Relaxed surfaces of RuLi3Ni2Mg2O8 (Cmm2)

Miller indices refer to the conventional cell with roughly a = 5.9 Å, b = 8.3 Å, c = 5.9 Å. A slab's termination, or an adsorbate's site, needn't be the most stable one. Unless it was free, the lattice is the bulk crystal's, which may come from another functional.

A (101) slab (30 Li, 20 Mg, 20 Ni, 80 O and 10 Ru atoms), relaxed in r2SCAN+U with the first 32 atoms held:
160
Lattice="8.3255 0 0 -0.0425 16.6449 0 0 0 22.9147" pbc="T T F"
Li 0.054 2.098 11.441
Ru 4.164 2.133 11.406
O 4.151 4.076 11.434
Li 2.071 4.195 11.407
Li 6.234 4.213 11.425
O 2.105 6.281 11.419
O 6.196 6.272 11.429
O -0.015 8.316 11.371
Li 0.032 10.42 11.441
Ru 4.143 10.455 11.406
O 4.13 12.399 11.434
Li 2.05 12.517 11.407
Li 6.213 12.535 11.425
O 2.084 14.604 11.419
O 6.175 14.594 11.429
O -0.037 16.639 11.371
O 4.169 0.088 11.465
O 2.205 2.061 11.478
O 6.083 2.052 11.488
O 8.314 4.187 11.543
Mg -0.015 6.245 11.456
Mg 4.151 6.206 11.495
Ni 2.071 8.306 11.477
Ni 6.234 8.304 11.475
O 4.147 8.41 11.465
O 2.184 10.384 11.478
O 6.062 10.374 11.488
O 8.292 12.509 11.543
Mg 4.13 14.528 11.495
Mg -0.036 14.567 11.456
Ni 2.05 16.629 11.477
Ni 6.213 16.626 11.475
O 2.114 2.106 7.172
O 6.174 2.111 7.176
Mg 8.307 2.114 7.23
O 2.195 6.187 7.227
O 2.092 10.429 7.172
O 6.153 10.434 7.176
Mg 8.285 10.436 7.23
O 2.173 14.509 7.227
Li 2.043 0.117 7.333
Li 6.254 0.119 7.349
Mg 4.143 2.014 7.296
Ni 2.011 4.085 7.33
Ni 6.27 4.093 7.337
O 8.302 4.121 7.324
O 4.13 4.284 7.289
Li 0.041 6.141 7.301
O 6.031 6.183 7.287
O 4.123 8.19 7.253
Li 2.022 8.44 7.333
Li 6.232 8.442 7.349
Mg 4.122 10.336 7.296
Ni 1.99 12.408 7.33
Ni 6.249 12.415 7.337
O 8.281 12.443 7.324
O 4.109 12.606 7.289
Li 0.02 14.464 7.301
O 6.009 14.506 7.287
O 4.102 16.512 7.253
O 8.309 0.035 7.421
Ru 4.12 6.312 7.371
O 8.288 8.357 7.421
Ru 4.098 14.634 7.371
Ru 0.001 0.06 9.312
O 8.309 1.985 9.35
Li 2.07 2.123 9.317
Li 6.232 2.113 9.301
O 2.06 4.2 9.349
O 4.147 6.238 9.289
Ru -0.021 8.383 9.312
O 8.288 10.307 9.35
Li 2.049 10.446 9.317
Li 6.21 10.435 9.301
O 2.039 12.523 9.349
O 4.126 14.56 9.289
Li 4.203 0.077 9.408
O 4.152 2.085 9.444
Mg 4.143 4.117 9.366
Mg 8.313 4.106 9.389
O 6.233 4.214 9.351
Ni 2.044 6.215 9.388
Ni 6.268 6.215 9.388
O -0.011 6.321 9.386
O 1.916 8.28 9.388
O 6.334 8.278 9.389
Li 4.182 8.4 9.408
O 4.13 10.408 9.444
Mg 4.122 12.439 9.366
Mg 8.291 12.428 9.389
O 6.212 12.536 9.351
Ni 2.023 14.537 9.388
Ni 6.247 14.537 9.388
O -0.032 14.643 9.386
O 1.895 16.602 9.388
O 6.312 16.601 9.389
O 4.167 2.083 13.432
Li 2.033 6.302 13.38
Li 6.268 6.285 13.38
O 4.146 10.406 13.432
Li 2.012 14.625 13.38
Li 6.247 14.607 13.38
O 2.072 0.019 13.5
O 6.273 0.038 13.482
Ru 0.002 4.219 13.527
Li 4.199 4.157 13.539
O -0.013 6.165 13.523
O 2.051 8.342 13.5
O 6.251 8.36 13.482
Ru -0.019 12.541 13.527
Li 4.177 12.479 13.539
O -0.035 14.487 13.523
Mg 4.168 0.015 13.551
Ni 2.082 2.062 13.572
Ni 6.267 2.07 13.572
O 0.011 2.196 13.551
O 1.933 4.172 13.608
O 6.362 4.174 13.584
O 4.15 6.271 13.612
Mg -0.01 8.289 13.627
Mg 4.147 8.337 13.551
Ni 2.06 10.384 13.572
Ni 6.246 10.393 13.572
O -0.01 10.519 13.551
O 1.912 12.494 13.608
O 6.341 12.496 13.584
O 4.129 14.594 13.612
Mg -0.031 16.612 13.627
O -0.003 4.176 15.517
Ru 4.166 6.274 15.511
O 4.162 8.277 15.548
O -0.024 12.499 15.517
Ru 4.145 14.597 15.511
O 4.141 16.599 15.548
O 0.005 0.013 15.608
Li 1.993 0.089 15.57
Li 6.34 0.112 15.575
Mg 4.176 2.051 15.601
O 2.108 2.159 15.638
O 6.233 2.151 15.647
Ni 2.147 4.126 15.632
O 4.169 4.146 15.559
Ni 6.203 4.13 15.626
O -0.016 8.335 15.608
Li 1.972 8.412 15.57
Li 6.318 8.434 15.575
Mg 4.155 10.373 15.601
O 2.086 10.481 15.638
O 6.212 10.474 15.647
Ni 2.126 12.448 15.632
O 4.148 12.469 15.559
Ni 6.181 12.452 15.626
Mg 0.003 1.988 15.669
Li 8.259 6.443 15.692
Mg -0.018 10.311 15.669
Li 8.238 14.766 15.692
O 5.893 6.103 16.013
O 5.872 14.426 16.013
O 2.461 6.1 16.07
O 2.44 14.423 16.07

A (100) slab (24 Li, 16 Mg, 16 Ni, 64 O and 8 Ru atoms), relaxed in r2SCAN+U:
128
Lattice="8.3255 0 0 -0.0425 11.7481 0 0 0 26.2078" pbc="T T F"
O 4.201 1.348 7.293
Ni 6.038 1.572 7.289
O 4.224 4.457 7.323
Li 6.077 4.522 7.282
O 4.18 7.223 7.293
Ni 6.017 7.446 7.288
O 4.203 10.331 7.323
Li 6.056 10.396 7.282
O 6.993 3.034 7.682
O 6.971 8.908 7.683
Mg 3.719 2.908 8.405
Mg 3.697 8.782 8.405
O 6.207 0.094 8.568
Ru 4.011 5.782 8.579
O 6.185 5.969 8.568
Ru 3.99 11.655 8.58
O 2.166 5.855 8.79
O 2.145 11.729 8.79
O 1.921 2.893 8.856
Mg 0.099 2.964 8.862
Li 0.143 5.84 8.897
Mg 0.077 8.838 8.862
O 1.899 8.767 8.856
Li 0.122 11.714 8.897
O 4.161 1.454 10.047
O 4.176 4.404 10.04
O 4.14 7.328 10.047
O 4.155 10.278 10.04
Ni 6.171 1.375 10.158
O 8.253 1.389 10.232
Ni 2.071 1.462 10.175
Li 2.105 4.321 10.161
Ni 6.15 7.249 10.158
Ni 2.05 7.336 10.175
O 8.232 7.264 10.232
Li 2.084 10.195 10.162
O 8.236 4.436 10.263
Li 6.137 4.456 10.285
Li 6.116 10.33 10.285
O 8.214 10.31 10.263
O 6.179 2.842 11.543
Mg 4.117 2.964 11.486
Li 4.044 5.821 11.542
O 6.158 8.716 11.543
Mg 4.096 8.838 11.486
Li 4.023 11.695 11.542
O 6.354 0.013 11.642
O 6.333 5.887 11.642
O 2.063 2.871 11.684
Mg 8.29 2.908 11.67
Ru 8.275 5.779 11.681
O 1.891 5.871 11.661
O 2.042 8.745 11.684
Mg 8.269 8.782 11.67
O 1.87 11.745 11.661
Ru 8.254 11.653 11.681
O 8.277 4.428 13.047
O 8.256 10.302 13.047
O 8.277 1.38 13.055
Ni 2.029 1.481 13.128
Ni 6.191 1.481 13.08
Li 2.038 4.313 13.073
Li 6.2 4.313 13.134
O 8.256 7.254 13.055
Ni 2.007 7.355 13.128
Ni 6.17 7.355 13.08
Li 2.016 10.187 13.073
Li 6.179 10.187 13.135
O 4.115 1.38 13.153
O 4.115 4.428 13.161
O 4.093 7.254 13.153
O 4.093 10.302 13.161
Mg 4.128 2.908 14.538
O 6.226 2.871 14.524
Ru 4.112 5.779 14.526
O 6.054 5.871 14.547
O 6.205 8.745 14.524
Mg 4.106 8.782 14.538
Ru 4.091 11.653 14.526
O 6.032 11.745 14.547
O 2.192 0.013 14.566
O 2.17 5.887 14.566
O 2.016 2.842 14.665
Mg 8.28 2.964 14.721
Li 8.207 5.821 14.665
O 1.995 8.716 14.665
Mg 8.258 8.838 14.721
Li 8.186 11.695 14.666
O 4.073 4.436 15.945
Li 1.975 4.456 15.923
Li 1.953 10.33 15.923
O 4.052 10.31 15.945
Ni 2.009 1.375 16.05
O 4.09 1.39 15.975
Ni 6.234 1.462 16.033
Li 6.268 4.321 16.046
Ni 1.987 7.249 16.05
O 4.069 7.264 15.975
Ni 6.212 7.336 16.033
Li 6.246 10.195 16.046
O -0.002 1.454 16.16
O 0.013 4.404 16.168
O -0.023 7.328 16.16
O -0.008 10.278 16.168
Mg 4.261 2.964 17.346
Li 4.306 5.84 17.311
Mg 4.24 8.838 17.346
Li 4.285 11.714 17.31
O 6.083 2.893 17.352
O 6.329 5.855 17.418
O 6.062 8.767 17.352
O 6.308 11.729 17.418
O 2.044 0.094 17.64
Ru 8.174 5.781 17.628
O 2.023 5.969 17.64
Ru 8.152 11.656 17.628
Mg 7.881 2.907 17.803
Mg 7.86 8.782 17.803
O 2.829 3.034 18.525
O 2.809 8.908 18.526
O 0.038 1.348 18.915
Ni 1.876 1.572 18.919
O 0.061 4.457 18.885
Li 1.914 4.522 18.926
O 0.017 7.223 18.915
Ni 1.854 7.446 18.919
O 0.04 10.331 18.885
Li 1.893 10.396 18.926

A (101) slab (30 Li, 20 Mg, 20 Ni, 80 O and 10 Ru atoms, net moment 2 μB), relaxed in r2SCAN+U with the first 64 atoms held:
160
Lattice="8.3255 0 0 -0.0425 16.6449 0 0 0 24.823" pbc="T T F"
Ru 0.023 0.075 11.234
Li 6.255 2.137 11.234
O 6.289 4.224 11.247
O 4.169 6.259 11.199
Ru 0.002 8.397 11.234
Li 6.234 10.46 11.234
O 6.268 12.546 11.247
O 4.147 14.581 11.199
Li 4.238 0.04 11.269
O 6.389 0.004 11.306
O 0.009 2.019 11.261
Li 2.093 2.155 11.253
Mg 0.01 4.148 11.323
O 2.055 4.214 11.256
Mg 4.169 4.187 11.284
Ni 2.093 6.246 11.302
Ni 6.255 6.249 11.305
O 0.006 6.352 11.292
O 1.92 8.316 11.316
O 6.368 8.326 11.306
Li 4.216 8.363 11.269
O -0.012 10.341 11.261
Li 2.071 10.478 11.253
Mg -0.011 12.471 11.323
O 2.033 12.536 11.256
Mg 4.148 12.509 11.284
Ni 2.071 14.569 11.302
Ni 6.234 14.571 11.305
O -0.015 14.675 11.292
O 1.899 16.639 11.316
O 4.172 2.129 11.371
O 4.151 10.451 11.371
O 0.027 0.024 13.279
Li 0.075 2.128 13.35
Ru 4.186 2.163 13.315
O 4.172 4.107 13.342
Li 2.093 4.225 13.315
Li 6.255 4.244 13.333
O 2.126 6.312 13.327
O 6.217 6.302 13.337
O 0.006 8.347 13.279
Li 0.054 10.451 13.35
Ru 4.164 10.486 13.315
O 4.151 12.429 13.342
Li 2.071 12.548 13.315
Li 6.234 12.566 13.333
O 2.105 14.634 13.327
O 6.196 14.625 13.337
Ni 2.114 0.014 13.386
Ni 6.277 0.012 13.383
O 4.19 0.118 13.373
O 2.226 2.092 13.386
O 6.104 2.082 13.396
Mg 4.173 6.236 13.403
Mg 0.006 6.275 13.364
Ni 2.093 8.337 13.386
Ni 6.255 8.334 13.383
O 4.169 8.441 13.373
O 2.205 10.414 13.386
O 6.083 10.405 13.396
Mg -0.015 14.598 13.364
Mg 4.151 14.559 13.403
O 0.009 4.217 13.452
O -0.012 12.539 13.452
O 4.132 14.639 7.234
Ru 4.144 14.666 8.934
O 2.139 2.136 9.099
O 6.203 2.146 9.095
O 2.22 6.212 9.149
O 2.107 10.443 9.093
O 6.19 10.449 9.092
Mg 4.17 2.005 9.168
Mg 0.008 2.138 9.155
Ni 2.031 4.106 9.24
Ni 6.303 4.114 9.24
O 0.004 4.151 9.237
O 4.155 4.317 9.206
Li 0.06 6.166 9.21
O 6.055 6.212 9.206
O 4.147 8.216 9.17
Li 2.046 8.494 9.242
Li 6.258 8.496 9.25
Mg 4.148 10.429 9.173
Mg -0.016 10.482 9.152
O -0.014 12.49 9.237
O 4.134 12.557 9.192
Li 0.001 14.473 9.237
O 4.141 16.579 9.193
Li 2.128 0.143 9.271
Li 6.229 0.156 9.27
Ru 4.145 6.338 9.265
Ni 2.035 12.423 9.255
Ni 6.256 12.433 9.253
O 2.282 14.537 9.276
O 5.995 14.508 9.259
O 0.009 0.047 9.357
O -0.012 8.378 9.35
Mg 0.029 0.035 15.264
Li 6.29 6.344 15.278
Li 2.055 6.36 15.275
Mg 4.189 0.03 15.442
O 4.186 2.1 15.386
Ru 0.024 4.288 15.423
O 0.009 6.223 15.421
O 2.077 8.372 15.421
O 6.27 8.387 15.405
O 4.169 10.445 15.374
O 0.009 10.548 15.443
Ru 0.002 12.548 15.392
Li 4.207 12.534 15.406
Li 2.073 14.629 15.358
Li 6.24 14.612 15.372
O 2.026 0.077 15.482
O 6.353 0.083 15.47
Ni 2.097 2.112 15.489
Ni 6.291 2.112 15.486
O 0.027 2.163 15.524
Li 4.216 4.196 15.45
O 6.388 4.196 15.532
O 4.172 6.297 15.54
Mg 0.011 8.329 15.52
Mg 4.171 8.374 15.457
Ni 2.094 10.411 15.472
Ni 6.257 10.422 15.473
O 1.928 12.497 15.484
O 6.363 12.516 15.469
O -0.004 14.539 15.459
O 4.143 14.632 15.528
O 1.954 4.194 15.554
Li 2.32 0.033 17.404
Li 6.06 0.026 17.409
Ru 4.186 6.315 17.439
O 0.005 12.475 17.411
Li 0.198 14.343 17.432
O 4.186 0.025 17.476
Mg 4.196 2.1 17.508
Mg 0.023 2.383 17.547
O 4.188 4.135 17.504
O 0.013 4.35 17.489
O 4.185 8.298 17.465
O 0.004 8.388 17.513
Li 1.987 8.468 17.469
Li 6.349 8.491 17.469
Mg 4.179 10.424 17.502
O 2.129 10.536 17.549
Ni 2.133 12.514 17.494
Ni 6.226 12.538 17.493
O 4.163 12.585 17.531
Ru 4.147 14.622 17.466
O 2.031 2.136 17.614
O 6.347 2.124 17.619
Ni 2.169 4.178 17.567
Ni 6.22 4.183 17.561
Li 8.294 6.486 17.593
Mg 0.003 10.357 17.57
O 6.217 10.544 17.563
O 2.202 14.569 17.665
O 6.044 14.576 17.688
O 2.493 6.129 18.022
O 5.901 6.125 17.961

A (010) slab (18 Li, 12 Mg, 12 Ni, 48 O and 6 Ru atoms, net moment 3 μB), relaxed in r2SCAN+U with the first 46 atoms held:
96
Lattice="5.8956 0 0 0 11.7482 0 0 0 26.9082" pbc="T T F"
O 0 2.958 11.212
Li 1.461 4.409 11.245
Li 4.435 4.409 11.245
O 0 8.832 11.212
Li 1.461 10.283 11.245
Li 4.435 10.283 11.245
Ni 1.472 1.557 11.255
Ni 4.423 1.557 11.255
O 2.948 2.945 11.284
Ni 1.472 7.431 11.255
Ni 4.423 7.431 11.255
O 2.948 8.819 11.284
O 0 0.091 11.373
O 0 5.966 11.373
O 1.408 1.482 13.331
O 4.488 1.482 13.331
Mg 0 3.004 13.326
Mg 2.948 3.059 13.33
O 1.396 4.519 13.324
O 4.499 4.519 13.324
Ru 0 5.871 13.332
O 1.408 7.356 13.331
O 4.488 7.356 13.331
Mg 0 8.878 13.326
Mg 2.948 8.933 13.33
O 1.396 10.393 13.324
O 4.499 10.393 13.324
Ru 0 11.745 13.332
Li 2.948 0.047 13.384
Li 2.948 5.921 13.384
O 0 0.119 15.25
O 0 5.993 15.25
Ni 1.476 1.572 15.418
Ni 4.42 1.572 15.418
O 0 2.96 15.446
O 2.948 2.973 15.375
Li 1.487 4.424 15.407
Li 4.409 4.424 15.407
Ni 1.476 7.446 15.418
Ni 4.42 7.446 15.418
O 0 8.834 15.446
O 2.948 8.847 15.375
Li 1.487 10.298 15.407
Li 4.409 10.298 15.407
O 2.948 0.107 15.535
O 2.948 5.981 15.535
O 2.948 0.37 7.349
O 1.574 4.49 9.049
O 4.321 4.49 9.049
Ru 2.948 11.715 8.976
O 1.558 7.32 9.129
O 4.338 7.32 9.129
O 1.559 10.279 9.087
O 4.337 10.279 9.087
O 1.486 1.533 9.186
O 4.41 1.533 9.186
Mg 0 2.927 9.228
Ru 2.948 5.854 9.183
Mg 0 8.954 9.236
Li 0 0.105 9.254
Mg 2.948 2.914 9.27
Li 0 5.919 9.255
Mg 2.948 8.844 9.27
O 2.948 0.129 10.909
O 2.948 5.952 11.052
Li 0 5.916 17.23
Ru 2.948 0.023 17.512
O 1.539 1.496 17.49
O 4.357 1.496 17.49
Mg 0 3.049 17.49
Mg 2.948 2.999 17.474
O 1.544 4.547 17.527
O 4.352 4.547 17.527
Ru 2.948 5.894 17.507
O 1.519 7.366 17.512
O 4.377 7.366 17.512
Mg 2.948 8.939 17.452
Mg 0 9.002 17.474
O 1.539 10.409 17.485
O 4.356 10.409 17.485
Li 0 0.075 17.678
O 2.948 0.143 19.418
O 0 3.04 19.506
O 2.948 6.099 19.472
Ni 1.554 7.623 19.531
Ni 4.341 7.623 19.531
O 0 8.741 19.524
O 2.948 8.927 19.544
Ni 1.419 1.554 19.585
Ni 4.476 1.554 19.585
O 2.948 2.862 19.554
Li 1.583 4.138 19.602
Li 4.312 4.138 19.602
Li 1.388 10.455 19.634
Li 4.508 10.455 19.634
O 0 0.197 19.683

A (201) slab (12 Li, 8 Mg, 8 Ni, 32 O and 4 Ru atoms, net moment 0.3 μB), relaxed in r2SCAN+U with the first 26 atoms held:
64
Lattice="7.7683 0 0 3.3297 7.0437 0 0 0 24.9358" pbc="T T F"
O 5.615 1.05 10.494
Mg 4.445 2.819 10.517
O 3.347 4.626 10.5
Mg 9.954 6.311 10.542
O 6.13 3.881 11.093
O 0.631 0.391 11.211
Ni 7.206 2.093 11.19
Ni 4.986 5.614 11.187
Ru 2.286 1.439 11.803
O 8.933 3.048 11.849
Li 7.825 4.893 11.825
O 6.551 6.804 11.855
O 3.831 2.428 12.444
Li 5.054 0.736 12.479
Li 2.825 4.252 12.456
O 9.439 5.987 12.583
O 6.684 1.809 13.135
O 4.514 5.277 13.129
Mg 0.015 0.002 13.152
Mg 5.524 3.494 13.177
O 1.699 1.064 13.727
Ni 8.323 2.797 13.822
O 7.299 4.618 13.846
Ni 6.105 6.319 13.825
Ru 8.953 5.665 14.438
Li 3.395 2.076 14.46
O 7.257 4.667 7.389
Li 6.44 6.334 7.463
O 4.414 0.529 7.756
O 2.449 3.909 7.8
Mg 9.027 5.533 7.84
Mg 3.495 2.275 7.92
Ni 6.077 1.317 8.561
O 5.089 3.22 8.609
Ni 3.858 4.972 8.596
O 10.513 6.674 8.551
Ru 6.762 4.225 9.105
O 7.65 2.517 9.219
O 5.586 5.885 9.159
Li 0.933 0.671 9.257
Li 1.699 3.534 9.747
Li 3.937 0.019 9.802
O 8.28 5.225 9.804
O 2.76 1.76 9.961
O 4.48 0.233 14.489
O 2.142 3.996 14.503
Li 6.207 1.443 15.068
Li 3.92 4.975 15.064
O 10.518 6.69 15.13
O 5.015 3.148 15.233
Mg 1.174 0.773 15.691
O 7.899 2.478 15.784
Mg 6.753 4.165 15.928
O 5.529 6.055 15.933
O 8.368 5.305 16.334
Ni 1.705 3.505 16.425
Ni 7.192 7.039 16.397
O 2.802 1.763 16.466
Ru 4.497 2.766 17.017
Li 9.71 6.462 16.957
O 5.303 1.054 17.186
O 3.313 4.327 17.203
Li 4.855 5.308 17.542
O 5.864 3.753 17.734
